Relaxed crystal structures

LiBiO2 (P4/nmm), relaxed in r2SCAN+rVV10:
{"group": "P4/nmm", "origin": 2, "cell": {"a": 3.431, "c": 9.322}, "sites": [["Li", "2a", 0.75, 0.25, 0], ["Bi", "2c", 0.25, 0.25, 0.3125], ["O", "2c", 0.25, 0.25, 0.0955], ["O", "2c", 0.25, 0.25, 0.6862]]}

LiBiO2 (P-3m1), relaxed in r2SCAN+rVV10:
{"group": "P-3m1", "cell": {"a": 3.553, "c": 10.069}, "sites": [["Li", "2d", "1/3", "2/3", 0.9353], ["Bi", "2c", 0, 0, 0.289], ["O", "2d", "1/3", "2/3", 0.1243], ["O", "2d", "1/3", "2/3", 0.6191]]}

CaBiHgO3 (P-3m1), relaxed in r2SCAN+rVV10:
{"group": "P-3m1", "cell": {"a": 3.551, "c": 18.989}, "sites": [["Hg", "2c", 0, 0, 0.0676], ["O", "2c", 0, 0, 0.1729], ["Ca", "2d", "1/3", "2/3", 0.2328], ["O", "2d", "1/3", "2/3", 0.6995], ["Bi", "2c", 0, 0, 0.3881], ["O", "2d", "1/3", "2/3", 0.4371]]}

BiHg2O(BO3) (Cm), relaxed in r2SCAN+rVV10:
{"group": "Cm", "cell": {"a": 9.44, "b": 3.524, "c": 7.689, "beta": 94.8}, "sites": [["Bi", "2a", 0, 0, 0], ["B", "2a", 0.2726, 0, 0.768], ["O", "2a", -0.0785, 0.5, 0.7789], ["O", "2a", 0.2114, 0, 0.925], ["O", "2a", 0.2019, 0, 0.6071], ["O", "2a", 0.568, 0, 0.1673], ["Hg", "2a", 0.7578, 0, 0.3261], ["Hg", "2a", -0.0115, 0, 0.5169]]}

BiHgZnO3 (P2/m), relaxed in r2SCAN+rVV10:
{"group": "P2/m", "cell": {"a": 5.176, "b": 3.467, "c": 10.895, "beta": 88.77}, "sites": [["Zn", "2n", 0.2249, 0.5, 0.92], ["Bi", "2m", 0.2883, 0, 0.2278], ["Hg", "2n", 0.7971, 0.5, 0.437], ["O", "2n", 0.1686, 0.5, 0.1009], ["O", "2m", 0.3522, 0, 0.8633], ["O", "2n", 0.4632, 0.5, 0.3412]]}

LiBiO2 (R-3m), relaxed in r2SCAN+rVV10:
{"group": "R-3m", "cell": {"a": 3.744, "c": 25.985}, "sites": [["Li", "6c", 0, 0, 0.3093], ["Bi", "6c", 0, 0, 0.1061], ["O", "6c", 0, 0, 0.3812], ["O", "6c", 0, 0, 0.197]]}
